Relaxed structures from a DFT study of randomly placed Si atoms on Ti sites in TiSi (Pnma); 12.0 per 100 lattice sites, or 24% of the Ti sites

They can include metastable forms, forms that only their symmetry keeps from distorting, and reference structures, such as a clean host or a free molecule. Many lattices were held, and may come from another functional. Learned potentials proposed many of the starting structures, and made any amorphous part.

A periodic cell (119 Si and 73 Ti atoms), relaxed in PBEsol with the lattice free:
192
Lattice="-13.0192 -0.0921 0.0308 -0.1018 -14.5088 -0.1147 -0.0347 0.1178 15.0566" pbc="T T T"
Si -5.694 -10.101 0.043
Si -9.872 -7.939 0.283
Si -9.989 -11.738 0.424
Ti -5.426 -13.624 0.574
Si -3.682 -11.663 0.593
Ti -5.413 -6.291 0.607
Ti -11.891 -13.478 0.716
Ti -11.759 -9.873 0.75
Si -3.688 -8.146 0.733
Si -3.557 -4.512 0.729
Ti -11.991 -2.708 0.65
Ti -5.326 -2.632 0.706
Ti -11.877 -6.417 0.752
Si -10.07 -4.603 0.817
Si -10.094 -0.879 0.82
Si -3.513 -0.856 0.875
Si -6.876 -11.77 1.623
Si -6.869 -4.464 1.63
Ti -8.738 -9.906 1.743
Si -6.676 -8.247 1.665
Ti -8.769 -13.55 1.797
Ti -2.151 -13.526 1.821
Si -0.31 -11.637 1.846
Ti -2.107 -9.852 1.801
Ti -8.573 -6.423 1.798
Si -0.316 -4.515 1.841
Si -6.856 -0.865 1.835
Si -0.308 -8.086 1.871
Ti -2.16 -6.311 1.906
Ti -2.129 -2.682 1.908
Ti -8.68 -2.704 1.988
Si -0.236 -0.827 1.973
Si -10.599 -11.741 2.62
Si -10.452 -8.07 2.558
Si -4.51 -12.516 2.726
Si -6.259 -10.078 3.114
Ti -4.46 -8.124 3.116
Si -6.35 -6.289 3.125
Ti -4.436 -4.535 3.134
Si -6.566 -13.602 3.249
Ti -10.953 -4.597 3.205
Si -6.176 -2.67 3.212
Ti -10.961 -1.013 3.231
Ti -4.456 -0.808 3.23
Si -12.717 -13.573 3.274
Si -12.645 -9.961 3.345
Si -12.674 -6.432 3.402
Si -12.769 -2.816 3.355
Si -3.697 -10.49 3.63
Si -9.813 -13.598 4.183
Si -9.895 -9.985 4.174
Ti -7.847 -8.282 4.169
Si -8.722 -5.757 4.222
Si -3.044 -13.578 4.277
Ti -7.973 -11.726 4.263
Ti -1.288 -11.735 4.274
Si -3.024 -6.261 4.333
Si -3.052 -2.71 4.292
Ti -1.262 -8.044 4.365
Ti -1.204 -4.478 4.448
Si -9.624 -2.808 4.402
Ti -7.811 -0.968 4.396
Ti -1.187 -0.873 4.379
Si -7.468 -3.849 4.75
Si -10.218 -7.863 5.127
Si -5.777 -7.255 5.241
Ti -5.598 -9.975 5.499
Ti -5.521 -13.569 5.551
Si -3.566 -8.271 5.622
Ti -12.08 -13.707 5.692
Si -10.365 -11.807 5.723
Si -3.638 -11.637 5.724
Ti -5.399 -2.7 5.703
Ti -12.015 -9.829 5.816
Si -4.707 -5.261 5.793
Si -10.198 -4.672 5.845
Ti -11.92 -2.77 5.794
Si -10.15 -0.927 5.824
Si -3.522 -0.927 5.839
Si -1.77 -9.929 5.906
Ti -12.091 -6.343 5.873
Si -2.842 -3.67 6.48
Ti -8.855 -13.552 6.719
Si -7.006 -11.698 6.723
Si -0.381 -11.701 6.745
Ti -8.924 -9.971 6.725
Si -6.906 -0.874 6.747
Ti -2.299 -13.544 6.753
Ti -8.702 -6.468 6.835
Si -0.476 -0.896 6.809
Si -6.973 -8.395 6.911
Si -0.569 -8.024 6.925
Ti -2.329 -6.186 6.919
Si -0.461 -4.351 6.923
Ti -8.749 -2.721 6.907
Si -6.88 -4.553 7
Si -10.632 -8.162 7.419
Si -2.399 -10.937 7.984
Si -5.144 -9.525 8.021
Si -6.645 -13.62 8.13
Ti -4.66 -12.04 8.062
Si -3.157 -8.386 8.06
Si -6.068 -6.466 8.131
Si -10.935 -3.59 8.131
Si -0.153 -13.547 8.163
Ti -11.111 -11.921 8.175
Ti -4.51 -4.334 8.21
Ti -4.612 -0.809 8.211
Si -6.54 -2.632 8.332
Ti -11.121 -0.857 8.25
Si -12.369 -9.6 8.381
Si -12.91 -6.283 8.384
Si -0.151 -2.504 8.461
Si -10.535 -5.962 8.568
Si -9.436 -13.771 9.194
Ti -7.915 -11.726 9.241
Si -9.836 -9.878 9.164
Si -2.908 -13.708 9.25
Si -7.462 -9.201 9.295
Si -3.237 -6.263 9.348
Si -2.993 -2.465 9.32
Si -8.067 -6.719 9.45
Si -9.286 -2.406 9.416
Ti -1.403 -4.45 9.482
Ti -1.226 -8.007 9.56
Si -1.086 -10.733 9.912
Si -7.679 -4.306 9.989
Si -7.416 -0.845 10.016
Si -5.63 -10.706 10.089
Si -12.536 -0.114 10.407
Ti -5.645 -13.499 10.479
Si -3.486 -11.648 10.502
Si -10.085 -11.813 10.674
Si -3.776 -8.169 10.689
Si -10.042 -7.886 10.661
Ti -5.573 -6.089 10.683
Si -3.696 -4.39 10.738
Ti -11.91 -2.702 10.724
Ti -5.542 -2.672 10.679
Si -12.409 -12.311 10.816
Ti -11.875 -9.762 10.827
Ti -12.013 -6.277 10.778
Si -10.166 -4.478 10.884
Si -3.839 -0.788 10.895
Si -10.281 -0.72 10.919
Si -1.606 -0.16 11.42
Si -6.898 -8.041 11.521
Si -7.067 -11.798 11.704
Ti -8.751 -9.835 11.746
Ti -8.677 -13.677 11.81
Si -0.401 -7.974 11.944
Ti -2.263 -6.213 11.891
Si -0.461 -4.304 11.874
Ti -2.178 -9.792 11.968
Ti -8.632 -6.194 11.955
Ti -8.715 -2.575 11.958
Ti -2.421 -2.624 11.959
Si -6.78 -4.265 12.156
Si -6.697 -0.982 12.19
Si -1.975 -12.533 12.308
Si -6.304 -9.875 12.813
Ti -4.449 -11.599 13.001
Ti -10.931 -11.615 13.082
Ti -11.01 -8.069 13.094
Si -11.276 -3.445 13.064
Si -6.152 -13.519 13.156
Si -12.786 -13.254 13.223
Ti -4.509 -8.046 13.198
Si -6.263 -6.313 13.219
Ti -4.455 -4.515 13.244
Si -4.79 -2.026 13.159
Si -12.82 -9.94 13.309
Si -12.85 -6.236 13.369
Si -0.349 -2.133 13.352
Ti -11.082 -0.773 13.351
Si -10.488 -5.575 13.59
Si -9.577 -13.515 14.2
Si -9.486 -9.796 14.164
Si -3.088 -13.47 14.304
Ti -7.702 -11.66 14.251
Si -3.054 -9.749 14.289
Ti -7.566 -8.165 14.341
Si -7.16 -3.332 14.278
Si -3.023 -6.249 14.366
Si -2.865 -2.496 14.43
Ti -1.245 -11.509 14.544
Ti -1.175 -8.002 14.503
Si -8.152 -5.507 14.509
Ti -1.246 -4.403 14.471
Si -9.523 -2.567 14.475
Ti -7.681 -0.74 14.515
Si -0.75 -0.192 14.774

A periodic cell (119 Si and 73 Ti atoms), relaxed in PBEsol with the lattice free:
192
Lattice="-12.8177 -0.0236 -0.0572 -0.058 -11.1936 -10.0725 0.0251 -10.9889 9.8491" pbc="T T T"
Si -6.759 -12.084 -8.412
Si -0.284 -12.048 -8.416
Ti -8.539 -10.182 -8.311
Ti -2.135 -10.321 -8.225
Si -8.827 -13.337 -7.938
Si -12.668 -13.994 -7.187
Si -6.415 -14.011 -7.143
Ti -10.851 -12.009 -6.964
Ti -10.741 -8.398 -7.008
Ti -4.524 -12.207 -6.905
Si -12.706 -10.214 -6.891
Si -6.223 -10.32 -6.832
Ti -4.365 -8.514 -6.807
Si -0.358 -7.622 -5.899
Si -3.029 -13.947 -5.78
Ti -1.152 -12.181 -5.766
Ti -7.658 -12.118 -5.776
Si -2.986 -10.416 -5.83
Si -9.396 -10.202 -5.833
Ti -1.27 -15.697 -5.742
Si -9.724 -13.995 -5.668
Ti -7.561 -8.417 -5.677
Ti -7.653 -15.66 -5.634
Si -2.78 -6.906 -5.624
Si -12.168 -14.17 -4.88
Si -5.81 -13.936 -4.918
Ti -5.411 -10.074 -4.466
Ti -11.801 -9.973 -4.514
Si -3.966 -12.257 -4.372
Si -10.039 -11.998 -4.36
Si -9.885 -8.305 -4.394
Ti -11.551 -6.397 -4.414
Si -3.807 -15.641 -4.253
Si -10.048 -15.962 -4.227
Ti -5.079 -6.733 -4.241
Si -8.289 -17.684 -4.119
Si -3.298 -8.797 -4.056
Si -3.054 -4.982 -4.132
Si -12.73 -12.213 -3.585
Si -2 -10.958 -3.469
Si -0.41 -15.819 -3.39
Ti -8.321 -13.723 -3.367
Si -6.624 -11.921 -3.425
Si -0.576 -8.089 -3.392
Si -0.431 -4.59 -3.384
Si -6.676 -15.684 -3.295
Ti -2.084 -13.818 -3.287
Ti -8.548 -10.163 -3.282
Si -6.764 -8.292 -3.265
Ti -8.442 -6.471 -3.274
Si -6.48 -4.705 -3.285
Ti -2.292 -17.518 -3.133
Si -2.651 -6.912 -2.712
Si -5.8 -13.742 -2.156
Ti -10.773 -19.197 -2.147
Si -12.567 -2.628 -2.074
Si -12.427 -13.99 -2.036
Ti -4.173 -11.598 -1.986
Si -12.724 -10.168 -1.998
Ti -10.802 -8.446 -2.011
Si -12.297 -6.377 -2.041
Ti -10.618 -4.364 -2.024
Ti -4.493 -19.383 -1.916
Si -12.779 -17.562 -1.897
Si -10.921 -16.074 -1.907
Ti -10.79 -11.896 -1.931
Si -6.309 -10.121 -1.947
Si -6.377 -17.592 -1.808
Ti -4.456 -15.947 -1.823
Si -6.183 -6.491 -1.763
Ti -4.528 -8.387 -1.663
Si -5.924 -2.868 -1.694
Ti -4.229 -4.917 -1.635
Si -8.856 -17.603 -1.205
Si -9.29 -21.164 -1.052
Si -9.348 -13.809 -1.027
Si -3.27 -13.811 -1.024
Si -9.487 -6.429 -0.988
Si -0.691 -4.576 -0.964
Si -2.984 -21.203 -0.919
Ti -1.186 -12.101 -0.942
Ti -1.168 -19.452 -0.838
Ti -1.334 -15.592 -0.798
Ti -7.375 -15.444 -0.813
Ti -7.417 -12.086 -0.793
Si -9.282 -10.156 -0.83
Si -2.516 -9.808 -0.797
Ti -7.565 -4.588 -0.828
Si -2.957 -17.604 -0.719
Ti -7.649 -8.213 -0.707
Si -2.843 -2.837 -0.666
Ti -7.593 -1.057 -0.689
Si -0.596 -8.241 -0.514
Si -9.407 -2.746 -0.537
Si -7.158 -19.465 -0.439
Si -2.759 -6.586 -0.352
Si -5.248 -10.716 0.114
Si -5.604 -13.832 0.229
Ti -11.74 -21.097 0.345
Si -9.751 -15.728 0.349
Si -9.868 -19.303 0.378
Ti -11.657 -17.502 0.366
Ti -11.709 -13.851 0.404
Ti -11.887 -6.293 0.4
Ti -11.862 -2.941 0.412
Ti -5.355 -21.186 0.454
Ti -5.261 -17.686 0.544
Ti -11.665 -10.188 0.458
Si -10.008 -8.238 0.527
Si -3.482 -19.47 0.629
Si -9.82 -12.015 0.555
Si -9.701 -4.737 0.647
Si -10.07 -0.788 0.626
Si -3.226 -11.859 0.674
Ti -5.37 -6.354 0.711
Ti -5.226 -2.88 0.688
Si -3.567 -0.897 0.703
Si -3.501 -15.736 0.773
Si -1.627 -13.812 0.894
Si -3.61 -8.407 0.862
Si -3.398 -4.66 0.968
Si -6.024 -8.782 1.186
Si -0.806 -4.637 1.505
Si -0.253 -19.323 1.569
Ti -8.407 -17.533 1.586
Si -6.516 -15.798 1.596
Si -0.39 -15.826 1.595
Ti -8.357 -13.873 1.613
Si -6.601 -11.931 1.647
Si -0.28 -11.879 1.672
Ti -8.443 -10.104 1.698
Si -7.195 -4.677 1.743
Si -6.643 -19.381 1.802
Ti -2.09 -17.712 1.785
Si -0.034 -8.278 1.808
Si -8.089 -7.479 1.806
Ti -1.889 -9.952 1.865
Ti -2.154 -2.579 1.914
Ti -2.059 -6.727 2.142
Si -10.533 -14.793 2.515
Si -11.138 -4.634 2.467
Si -5.9 -13.884 2.792
Si -11.454 -16.882 2.939
Ti -10.732 -12.092 2.943
Si -12.754 -13.873 3.001
Si -2.585 -13.902 3.037
Ti -10.53 -8.192 3.02
Ti -4.281 -11.905 3.068
Si -6.031 -17.592 3.185
Ti -4.194 -15.901 3.231
Si -6.115 -10.085 3.197
Ti -4.426 -8.154 3.232
Si -12.538 -6.41 3.18
Si -6.259 -6.414 3.196
Si -12.317 -10.098 3.281
Si -9.269 -5.931 3.319
Ti -4.493 -4.561 3.287
Si -9.251 -17.446 4.007
Ti -1.046 -15.929 4.085
Si -9.127 -13.811 4.104
Si -9.27 -10.23 4.065
Ti -7.311 -15.671 4.155
Ti -7.348 -12.075 4.207
Ti -1.223 -11.875 4.193
Si -3.045 -10.03 4.208
Si -1.248 -8.48 4.197
Ti -7.545 -8.341 4.265
Si -3.006 -6.329 4.452
Si -5.522 -13.906 5.042
Ti -11.627 -13.878 5.319
Si -11.389 -6.774 5.264
Si -10.011 -11.923 5.476
Si -3.629 -11.883 5.517
Si -9.611 -15.548 5.551
Ti -5.305 -9.987 5.63
Si -9.737 -8.437 5.58
Ti -5.474 -6.495 5.676
Si -3.554 -8.191 5.787
Si -12.457 -11.407 5.998
Si -0.254 -8.059 6.548
Si -6.462 -12.078 6.596
Si -3.751 -13.954 6.747
Si -1.706 -12.669 6.704
Ti -8.395 -10.381 6.661
Ti -2.04 -10.026 6.7
Si -6.879 -8.352 6.786
Si -8.709 -13.39 7.013
Ti -10.721 -11.891 7.932
Si -12.451 -9.968 7.938
Ti -4.298 -11.773 8.045
Si -6.238 -10.152 8.153
Ti -1.125 -11.805 9.109

A periodic cell (119 Si and 73 Ti atoms), relaxed in PBEsol with the lattice free:
192
Lattice="6.5262 -10.9659 0.0416 12.941 7.2429 0.0576 0.0728 -0.0133 15.0378" pbc="T T T"
Si 5.141 1.322 0.025
Si 14.15 -5.514 0.355
Si 9.758 -8.385 0.512
Ti 7.713 -10.009 0.719
Ti 7.753 -6.43 0.673
Si 9.476 -4.618 0.731
Ti 14.174 -2.795 0.722
Ti 7.696 -2.724 0.698
Si 9.514 -0.995 0.703
Si 15.958 -0.864 0.682
Ti 7.546 0.824 0.687
Ti 14.075 0.843 0.713
Si 8.204 3.261 0.7
Ti 14.255 4.667 0.696
Si 16.278 -4.572 0.835
Si 2.902 -4.583 0.89
Si 3.28 -0.738 0.912
Si 12.555 -0.918 1.7
Si 9.918 1.15 1.731
Si 6.271 -8.097 1.762
Si 12.633 -4.576 1.79
Ti 10.841 -2.827 1.815
Si 12.823 2.819 1.838
Si 10.529 3.438 1.763
Si 12.599 6.357 1.755
Ti 4.417 -6.388 1.881
Ti 17.423 -2.624 1.865
Si 6.1 -0.892 1.865
Si 6.08 2.781 1.898
Ti 4.455 -2.789 1.959
Ti 10.785 -6.392 2.088
Si 6.362 -4.696 2.065
Si 9.148 -9.038 2.69
Ti 15.025 -4.357 3.005
Ti 15.059 -0.867 3.102
Ti 8.613 -0.663 3.129
Si 6.796 -9.96 3.189
Ti 8.645 -4.698 3.239
Si 7.025 -2.669 3.229
Si 13.113 -2.656 3.227
Ti 2.182 -0.64 3.217
Si 7.934 -7.176 3.309
Si 13.344 -6.233 3.346
Si 12.962 0.862 3.295
Ti 14.939 2.572 3.297
Ti 8.535 2.664 3.281
Si 13.394 4.681 3.274
Si 6.6 0.955 3.366
Si 11.202 -4.436 3.815
Si 9.989 4.668 3.792
Si 10.558 0.77 4.122
Si 5.992 -5.732 4.181
Si 3.31 -2.679 4.226
Si 16.467 -2.717 4.234
Si 9.97 -2.498 4.243
Ti 11.729 6.378 4.239
Ti 5.36 -8.184 4.275
Si 16.507 0.901 4.327
Ti 5.397 -1.023 4.446
Si 3.914 1.051 4.402
Ti 11.851 2.988 4.462
Si 10.036 -6.525 4.578
Ti 5.634 3.056 4.665
Si 5.394 -3.621 4.772
Si 12.15 -1.076 4.926
Si 12.766 -4.853 5.533
Ti 14.198 -2.669 5.532
Si 0.828 0.04 5.501
Si 15.691 -4.745 5.556
Ti 14.069 0.66 5.617
Ti 7.69 -2.682 5.727
Ti 7.584 0.97 5.746
Si 9.65 2.449 5.661
Si 7.892 3.985 5.733
Ti 7.745 -6.484 5.839
Si 2.987 -4.606 5.814
Si 9.437 -4.553 5.831
Si 16.11 -0.911 5.785
Si 3.092 -0.796 5.806
Si 9.398 -0.754 5.758
Ti 14.18 4.656 5.769
Si 9.466 -8.337 6.094
Si 6.723 -8.788 6.37
Ti 17.296 -2.968 6.687
Ti 10.823 -2.641 6.747
Si 11.917 5.709 6.683
Si 12.95 2.65 6.763
Si 6.223 -4.624 6.869
Ti 4.42 -2.719 6.944
Si 6.26 -0.918 6.867
Ti 11.063 0.754 6.908
Ti 4.537 0.925 6.974
Ti 11.073 -6.192 7.113
Si 12.895 -1.283 7.129
Si 6.255 2.809 7.066
Si 10.847 3.685 7.315
Si 4.244 -6.335 7.408
Si 14.98 -3.772 7.84
Si 6.485 -10.447 8.086
Si 13.336 0.763 8.089
Si 13.924 -6.159 8.216
Ti 8.494 -4.655 8.237
Si 12.483 -3.794 8.171
Ti 8.651 -0.969 8.21
Ti 15.215 -0.996 8.157
Ti 2.22 -0.901 8.195
Ti 8.722 2.607 8.216
Si 6.615 -6.565 8.308
Si 6.799 -2.771 8.297
Si 6.86 0.87 8.334
Ti 15.145 2.564 8.302
Si 13.301 4.534 8.357
Ti 8.422 -8.473 8.477
Si 17.083 -2.536 9.241
Si 9.957 -6.465 9.308
Si 10.143 -2.859 9.251
Si 3.688 0.902 9.309
Ti 5.36 -4.599 9.42
Si 3.572 -2.796 9.356
Ti 5.415 -0.961 9.442
Ti 11.926 -1.001 9.43
Si 10.12 0.795 9.351
Ti 12.019 2.504 9.437
Si 9.964 4.628 9.435
Ti 5.469 2.746 9.469
Si 12.191 -5.559 9.729
Si 16.454 0.612 9.702
Si 6.132 -8.563 9.783
Si 13.913 -2.618 9.83
Si 11.842 6.091 9.859
Si 13.87 0.85 10.335
Si 15.491 -4.285 10.736
Ti 7.701 -2.81 10.684
Si 3.029 -0.905 10.74
Ti 7.76 0.899 10.721
Ti 14.291 -6.617 10.808
Ti 7.7 -6.422 10.751
Si 9.546 -4.595 10.794
Si 9.538 -1.029 10.769
Si 9.653 2.649 10.793
Ti 14.191 4.477 10.791
Si 9.698 -8.182 10.893
Si 2.966 -4.648 10.856
Si 8.042 -9.896 10.976
Si 15.674 -1.249 11.114
Si 6.255 -4.611 11.801
Si 13.094 -4.511 11.808
Ti 17.508 -2.961 11.788
Si 13.095 -1.013 11.761
Si 6.334 -0.947 11.812
Ti 11.081 -6.333 11.921
Ti 4.498 -2.765 11.876
Ti 11.057 -2.79 11.896
Ti 10.979 0.756 11.94
Ti 4.538 0.856 11.913
Si 12.824 2.625 11.891
Si 6.269 2.672 11.885
Ti 10.987 4.51 11.949
Si 6.333 -8.275 12.037
Ti 4.495 -6.482 11.959
Si 12.934 6.323 11.952
Si 2.32 -1.844 13.004
Ti 8.682 -8.23 13.203
Ti 8.69 -4.658 13.205
Si 6.88 -2.784 13.234
Ti 8.691 -0.992 13.197
Ti 8.718 2.693 13.178
Si 13.342 -6.487 13.326
Si 6.85 -6.41 13.329
Ti 15.289 -4.68 13.256
Si 13.557 -2.757 13.342
Si 6.896 0.875 13.286
Si 7 -10.11 13.417
Si 13.271 0.847 13.377
Ti 15.12 2.717 13.371
Si 15.547 0.041 13.496
Si 13.123 4.435 13.487
Si 2.976 0.269 13.824
Si 16.503 -2.704 14.215
Si 10.254 -6.443 14.347
Si 10.094 -2.845 14.274
Ti 11.884 -1.072 14.314
Si 10.022 0.848 14.325
Ti 5.468 -8.264 14.413
Si 4.425 -5.758 14.375
Ti 11.976 -4.565 14.383
Si 3.942 -2.996 14.446
Ti 5.501 -1.023 14.388
Si 10.162 4.447 14.383
Ti 11.851 6.438 14.375
Ti 11.859 2.561 14.588
Si 6.316 -4.51 14.78
